Relaxed structures: Pnma Ca2SiO4(110) on I41/a CaMoO4(101)

1 cell of Ca2SiO4(110) on 2 of CaMoO4(101), with [001] along [010]; the film is strained by +2.7% and −4.6% in the plane and +0.6% along its normal. The learned potential PET-MAD placed the film on the substrate, for up to three pairs of terminations. DFT then relaxed up to 6 Å on each side of the interface, with the rest of the substrate held and the rest of the film rigid, and the same atoms of each slab alone.

The interface (44 Ca, 16 Mo, 120 O and 14 Si atoms), relaxed in r2SCAN+rVV10:
194
Lattice="5.2092 0 0 0 12.4472 0 0 0 56" pbc="T T F"
O 1.528 5.68 7.49
O 4.133 11.903 7.49
Ca 2.656 1.229 7.916
O 3.224 3.433 7.895
Ca 0.052 7.452 7.916
O 0.619 9.657 7.895
O 0.702 2.511 8.407
O 3.307 8.735 8.407
Mo 2.566 4.871 8.658
Mo 5.171 11.095 8.658
O 3.959 5.946 8.998
O 1.354 12.17 8.998
O 3.961 1.038 9.742
O 1.357 7.262 9.742
Mo 0.012 2.276 9.999
Mo 2.616 8.499 9.999
O 1.731 4.484 10.2
O 4.336 10.707 10.2
O 4.386 3.67 10.723
O 1.781 9.893 10.723
O 1.32 1.719 11.07
O 3.925 7.942 11.07
Ca 5.201 5.879 11.158
Ca 2.596 12.103 11.158
Ca 2.6 3.356 12.313
Ca 5.205 9.579 12.313
O 3.952 1.324 12.401
O 1.348 7.548 12.401
O 3.404 5.59 12.777
O 0.799 11.813 12.777
O 0.799 4.781 13.15
O 3.404 11.005 13.15
Mo 0 0.773 13.518
Mo 2.605 6.997 13.518
O 1.262 1.987 13.839
O 3.866 8.211 13.839
O 3.947 3.217 14.38
O 1.343 9.44 14.38
Mo 0 4.43 14.701
Mo 2.605 10.654 14.701
O 4.41 0.422 15.069
O 1.805 6.646 15.069
O 4.41 5.838 15.442
O 1.805 12.061 15.442
O 1.262 3.886 15.832
O 3.866 10.109 15.832
Ca 2.605 1.863 15.883
Ca 0 8.087 15.883
O 3.947 3.498 17.118
Ca 2.605 5.52 17.066
O 1.343 9.722 17.118
Ca 0 11.744 17.066
O 0.799 1.546 17.508
O 3.404 7.77 17.508
O 3.404 0.738 17.881
O 0.799 6.961 17.881
Mo 0 2.954 18.249
Mo 2.605 9.177 18.249
O 1.262 4.167 18.57
O 3.866 10.391 18.57
O 3.947 5.397 19.111
O 1.343 11.62 19.111
Mo 2.605 0.387 19.432
Mo 0 6.61 19.432
O 4.41 2.603 19.8
O 1.805 8.826 19.8
O 1.805 1.794 20.173
O 4.41 8.018 20.173
O 3.863 12.269 20.543
Ca 2.616 4.056 20.602
O 1.244 6.075 20.588
Ca 5.208 10.234 20.65
Ca 0.009 1.438 21.718
O 3.933 5.774 21.82
Ca 2.609 7.739 21.888
O 1.309 11.836 21.872
O 0.766 3.788 22.143
O 3.453 9.902 22.278
O 3.414 2.739 22.471
Mo 0.051 5.239 22.879
O 0.871 9.137 22.875
Mo 2.582 11.282 22.991
O 3.835 0.076 23.238
O 1.268 6.447 23.324
O 1.174 1.378 23.837
Mo 2.633 2.399 24.022
O 3.845 7.687 24.088
O 4.449 4.907 24.412
Mo 0.008 8.763 24.414
O 2.017 3.926 24.573
O 1.883 11.077 24.585
O 3.814 1.777 25.202
O 4.539 10.212 25.164
Ca 0.034 12.367 25.17
Ca 2.583 6.279 25.662
O 0.967 8.036 25.717
Ca 0.034 3.408 25.845
O 1.44 2.139 26.98
O 1.495 4.766 26.965
O 3.79 3.472 27.632
Si 2.162 3.437 27.71
O 3.577 6.923 27.685
Ca 5.202 8.709 28.309
Ca 5.127 5.192 28.565
Ca 5.13 1.83 28.881
O 1.494 3.506 29.201
O 1.254 6.97 29.218
Si 2.89 7.006 29.203
O 0.987 0.122 29.556
O 3.57 8.317 29.889
O 0.795 9.933 29.88
O 3.563 5.77 30.054
Si 0.303 11.383 30.455
O 3.907 11.527 30.489
O 4.092 2.493 30.702
Ca 2.529 0.697 31.188
Ca 2.471 4.156 31.22
Ca 5.119 7.098 31.291
Ca 2.608 9.852 31.437
O 1.028 11.534 31.939
O 1.163 2.433 32.236
Si 4.747 2.487 32.214
O 1.444 8.212 32.524
O 1.418 5.66 32.55
O 4.045 3.783 32.93
O 4.032 1.227 32.959
Si 2.134 6.934 33.304
O 3.763 6.993 33.254
O 3.551 10.349 33.573
Ca 5.188 12.055 34.002
Ca 2.515 2.44 34.194
Ca 5.12 8.662 34.196
Ca 5.053 5.267 34.388
O 1.479 6.972 34.817
O 1.268 10.332 35.136
Si 2.897 10.388 35.086
O 0.997 3.647 35.431
O 0.988 1.09 35.459
O 3.595 11.668 35.835
O 3.602 9.113 35.865
Si 0.293 2.371 36.209
O 3.873 2.428 36.16
O 4.084 5.787 36.48
Ca 2.45 7.493 36.909
Ca 2.516 4.098 37.102
Ca 5.12 10.322 37.102
Ca 2.582 0.704 37.291
O 0.948 2.41 37.722
O 1.159 5.766 38.042
Si 4.739 5.826 37.992
O 1.428 11.534 38.337
O 1.439 8.976 38.366
O 4.045 7.108 38.741
O 4.032 4.552 38.771
Si 2.134 10.258 39.116
O 3.763 10.317 39.066
O 3.551 1.226 39.385
Ca 5.188 2.932 39.814
Ca 2.515 5.764 40.006
Ca 5.12 11.986 40.007
Ca 5.053 8.591 40.2
O 1.479 10.297 40.629
O 1.268 1.209 40.948
Si 2.897 1.266 40.898
O 0.997 6.972 41.243
O 0.988 4.415 41.271
O 3.595 2.546 41.647
O 3.602 12.438 41.677
Si 0.297 5.702 42.005
O 3.88 5.731 42.007
O 3.991 9.047 42.197
Ca 2.426 10.776 42.695
Ca 5.122 1.264 42.887
Ca 2.472 7.497 42.984
Ca 2.594 4.043 43.111
O 0.972 5.703 43.514
O 1.102 9.141 43.684
Si 4.701 9.162 43.687
O 1.462 12.377 44.059
O 1.425 2.489 44.263
O 4.108 10.553 44.296
O 4.086 7.91 44.542
Si 2.119 1.149 44.944
O 3.76 1.196 44.97
O 3.615 4.511 45.306
Ca 5.142 6.277 45.387
Ca 5.137 11.812 45.637
Ca 5.15 2.78 46.024
O 1.379 1.014 46.397
Si 3.025 4.73 46.818
O 1.389 4.766 46.9
O 3.754 6.095 47.407
O 3.756 3.586 47.77
Ca 5.189 4.995 48.559

The strained slab of Pnma Ca2SiO4(110) alone (28 Ca, 56 O and 14 Si atoms), relaxed in r2SCAN+rVV10:
98
Lattice="5.2092 0 0 0 12.4472 0 0 0 36" pbc="T T F"
Ca 5.035 3.188 6.548
O 1.26 4.6 7.313
O 1.27 2.089 7.678
O 3.633 3.427 8.179
Si 1.995 3.458 8.271
O 3.644 7.179 8.702
Ca 5.088 5.404 9.078
Ca 5.105 8.802 9.512
Ca 5.093 1.917 9.724
O 1.409 3.678 9.781
O 1.267 6.978 10.141
Si 2.909 7.023 10.161
O 0.945 0.293 10.562
O 3.604 5.677 10.823
O 0.94 10.102 10.779
O 3.569 8.231 11.059
Si 0.329 11.478 11.403
O 3.926 11.487 11.406
O 4.055 2.493 11.588
Ca 2.43 4.136 11.997
Ca 2.562 0.685 12.121
Ca 5.101 6.868 12.236
Ca 2.595 9.845 12.41
O 1.033 11.585 12.897
O 1.149 2.454 13.091
Si 4.731 2.494 13.1
O 1.391 8.173 13.409
O 1.465 5.616 13.467
O 4.037 3.785 13.83
O 4.025 1.229 13.86
Si 2.127 6.935 14.204
O 3.756 6.995 14.154
O 3.544 10.351 14.473
Ca 5.181 12.056 14.902
Ca 2.508 2.441 15.095
Ca 5.113 8.663 15.096
Ca 5.046 5.268 15.289
O 1.472 6.974 15.717
O 1.261 10.334 16.037
Si 2.89 10.39 15.987
O 0.99 3.649 16.332
O 0.981 1.092 16.359
O 3.588 11.67 16.736
O 3.594 9.115 16.765
Si 0.286 2.372 17.109
O 3.866 2.43 17.06
O 4.077 5.789 17.38
Ca 2.442 7.494 17.809
Ca 2.509 4.1 18.002
Ca 5.112 10.324 18.002
Ca 2.575 0.705 18.192
O 0.941 2.411 18.622
O 1.152 5.768 18.942
Si 4.731 5.828 18.893
O 1.421 11.536 19.237
O 1.431 8.978 19.267
O 4.037 7.109 19.642
O 4.025 4.553 19.671
Si 2.127 10.26 20.016
O 3.756 10.319 19.966
O 3.544 1.228 20.285
Ca 5.181 2.934 20.714
Ca 2.508 5.766 20.906
Ca 5.113 11.988 20.908
Ca 5.046 8.593 21.1
O 1.472 10.298 21.529
O 1.261 1.211 21.848
Si 2.89 1.267 21.798
O 0.99 6.973 22.143
O 0.981 4.416 22.171
O 3.588 2.547 22.547
O 3.594 12.439 22.577
Si 0.289 5.704 22.905
O 3.873 5.732 22.907
O 3.984 9.049 23.097
Ca 2.419 10.778 23.596
Ca 5.115 1.266 23.788
Ca 2.465 7.499 23.884
Ca 2.587 4.044 24.011
O 0.965 5.704 24.415
O 1.095 9.142 24.585
Si 4.694 9.164 24.587
O 1.455 12.378 24.959
O 1.417 2.49 25.163
O 4.101 10.555 25.196
O 4.079 7.912 25.442
Si 2.112 1.151 25.845
O 3.753 1.198 25.87
O 3.608 4.512 26.206
Ca 5.135 6.278 26.287
Ca 5.13 11.813 26.538
Ca 5.143 2.781 26.924
O 1.371 1.015 27.297
Si 3.018 4.732 27.718
O 1.382 4.768 27.8
O 3.747 6.096 28.307
O 3.749 3.588 28.67
Ca 5.182 4.996 29.459
